Relaxed structures from a DFT study of these cases:
- interstitial N in W5Si3 (I4/mcm)
- off-center N on Si's site in W5Si3 (I4/mcm)
- off-center N on W's site in W5Si3 (I4/mcm)

They can include metastable forms and reference structures, such as a clean host or a free molecule. Learned potentials proposed many of the starting structures, and made any amorphous part.

A periodic cell (NSi72W119), relaxed in r2SCAN:
192
Lattice="9.6167 9.6167 0 9.6167 -9.6167 0 0 9.6167 -14.8322" pbc="T T T"
W 8.891 2.168 -14.829
W 6.977 4.083 -14.829
W 12.272 5.536 -14.83
W 5.529 6.941 -14.825
W 10.344 7.464 -14.83
Si 3.191 7.999 -14.822
Si 12.81 8.002 -14.826
W 2.133 10.337 -14.825
Si 16.044 11.236 -14.825
W 8.911 11.764 -14.83
W 6.955 13.719 -14.83
W 12.361 15.098 -14.746
W 10.29 17.17 -14.746
W 9.64 14.448 -13.912
Si 9.593 0.062 -13.566
Si 4.87 4.785 -13.566
W 9.623 4.815 -13.586
Si 14.418 4.811 -13.596
W 4.808 9.617 -13.591
Si 9.619 9.61 -13.596
W 14.426 9.618 -13.598
Si 8.022 12.83 -12.454
Si 12.81 1.618 -12.36
W 16.586 5.536 -12.372
W 13.702 6.959 -12.352
W 18.507 7.483 -12.365
Si 6.426 8.002 -12.36
Si 16.042 8.004 -12.384
W 11.767 8.894 -12.352
W 7.467 10.35 -12.367
Si 12.813 11.233 -12.384
W 10.344 11.777 -12.372
W 5.542 12.276 -12.367
W 12.291 13.699 -12.365
Si 11.215 16.024 -12.409
W 7.463 0.737 -12.342
W 10.347 2.168 -12.34
W 5.545 2.655 -12.342
Si 8.01 3.202 -12.344
W 12.28 4.09 -12.35
W 6.977 5.538 -12.34
Si 11.233 6.425 -12.345
W 4.083 6.959 -12.348
W 8.899 7.472 -12.35
W 2.15 8.892 -12.348
W 9.613 14.422 -11.254
Si 9.618 0.009 -11.115
Si 4.817 4.81 -11.115
W 9.621 4.812 -11.095
Si 14.438 4.81 -11.127
W 4.811 9.619 -11.124
Si 9.619 9.629 -11.127
W 14.426 9.617 -11.124
W 10.341 -2.151 -9.902
W 7.464 -0.731 -9.891
W 11.768 0.731 -9.879
Si 6.423 1.615 -9.875
W 8.892 2.157 -9.868
W 4.077 2.656 -9.891
W 13.699 2.662 -9.887
Si 11.23 3.2 -9.87
W 6.966 4.084 -9.868
W 16.583 4.079 -9.896
W 2.657 5.533 -9.902
W 12.275 5.536 -9.877
Si 8.008 6.422 -9.87
Si 17.626 6.414 -9.933
W 5.54 6.96 -9.879
W 15.156 6.961 -9.889
W 10.344 7.467 -9.877
Si 3.194 8.003 -9.899
Si 12.811 8.003 -9.887
W 7.47 8.891 -9.887
W 11.769 10.348 -9.889
Si 6.423 11.231 -9.903
W 8.888 11.774 -9.896
Si 11.222 12.817 -9.933
Si 9.614 0 -8.65
Si 4.808 4.806 -8.65
Si 14.425 4.81 -8.656
W 4.807 9.616 -8.653
Si 9.618 9.616 -8.656
W 14.422 9.614 -8.65
W 9.621 14.429 -8.724
W 9.621 4.813 -8.598
W 8.89 -2.156 -7.431
W 11.764 -0.73 -7.421
W 7.46 0.724 -7.417
Si 12.81 1.614 -7.408
W 10.339 2.152 -7.402
W 5.532 2.652 -7.417
W 15.154 2.658 -7.425
Si 8.007 3.198 -7.372
W 2.652 4.082 -7.431
W 12.267 4.081 -7.406
W 6.96 5.531 -7.402
W 16.579 5.534 -7.431
Si 1.61 6.419 -7.44
Si 11.226 6.418 -7.369
W 4.079 6.955 -7.421
W 13.698 6.959 -7.418
W 8.889 7.459 -7.406
Si 6.423 8.002 -7.408
Si 16.038 8 -7.416
W 11.767 8.89 -7.418
W 7.466 10.346 -7.425
Si 12.809 11.229 -7.416
W 10.343 11.771 -7.431
Si 8.007 12.816 -7.446
W 9.616 -4.809 -6.218
W 4.802 -0.007 -6.177
Si 9.611 -0.003 -6.181
W 14.423 -0.002 -6.183
Si 4.805 4.802 -6.181
Si 14.426 4.805 -6.184
Si 9.614 9.617 -6.184
W 9.611 4.803 -6.074
Si 8 -3.199 -4.955
W 10.338 -2.155 -4.954
W 11.765 0.721 -4.95
Si 16.04 1.615 -4.952
Si 1.61 3.191 -4.955
W 16.58 4.081 -4.963
W 2.653 5.53 -4.954
W 12.275 5.539 -4.954
W 5.53 6.957 -4.95
W 10.348 7.467 -4.954
W 8.889 11.771 -4.963
Si 12.806 -1.619 -4.948
W 7.461 -0.732 -4.946
Si 6.403 1.595 -4.915
W 8.861 2.139 -4.947
W 4.076 2.653 -4.946
W 13.699 2.655 -4.948
Si 11.215 3.194 -4.904
W 6.947 4.053 -4.947
Si 8.003 6.407 -4.904
W 15.139 6.958 -4.941
Si 12.804 7.996 -4.923
W 7.463 8.891 -4.948
W 11.766 10.331 -4.941
W 9.615 -4.81 -3.724
W 4.79 -0.019 -3.697
Si 9.608 -0.01 -3.714
W 14.424 -0.001 -3.714
Si 4.798 4.799 -3.714
Si 14.445 4.811 -3.719
Si 9.62 9.637 -3.719
W 9.584 4.775 -3.536
W 6.959 -4.084 -2.477
Si 11.229 -3.196 -2.481
W 13.699 -2.665 -2.478
W 8.883 -2.155 -2.478
Si 6.402 -1.627 -2.467
Si 16.015 -1.608 -2.467
W 11.76 -0.726 -2.478
W 7.463 0.741 -2.474
W 17.079 0.735 -2.478
Si 3.182 1.594 -2.467
Si 12.817 1.59 -2.467
W 0.725 2.15 -2.477
W 10.326 2.16 -2.502
W 5.549 2.654 -2.474
W 15.16 2.654 -2.478
Si 17.626 3.201 -2.479
W 12.325 4.038 -2.545
W 2.653 4.075 -2.478
W 6.968 5.517 -2.502
W 13.629 6.919 -2.45
W 8.846 7.517 -2.545
W 11.728 8.82 -2.45
Si 11.116 6.307 -2.365
Si 8.05 3.242 -2.239
W 9.622 -4.803 -1.238
W 4.798 -0.011 -1.231
Si 9.614 -0.013 -1.242
W 14.424 -0.001 -1.239
Si 4.796 4.806 -1.242
Si 14.44 4.792 -1.232
Si 9.601 9.631 -1.232
N 10.516 5.708 -0.732
Si 11.219 3.175 -0.223
Si 7.983 6.41 -0.223
Si 11.234 -6.422 0.001
Si 8.003 -3.191 0.001
W 15.149 -2.662 0.001
W 7.462 -0.721 -0.004
W 17.073 -0.718 -0.001
W 11.763 0.724 0.001
Si 6.421 1.613 -0.02
W 13.707 2.648 -0.001
W 4.087 2.653 -0.004
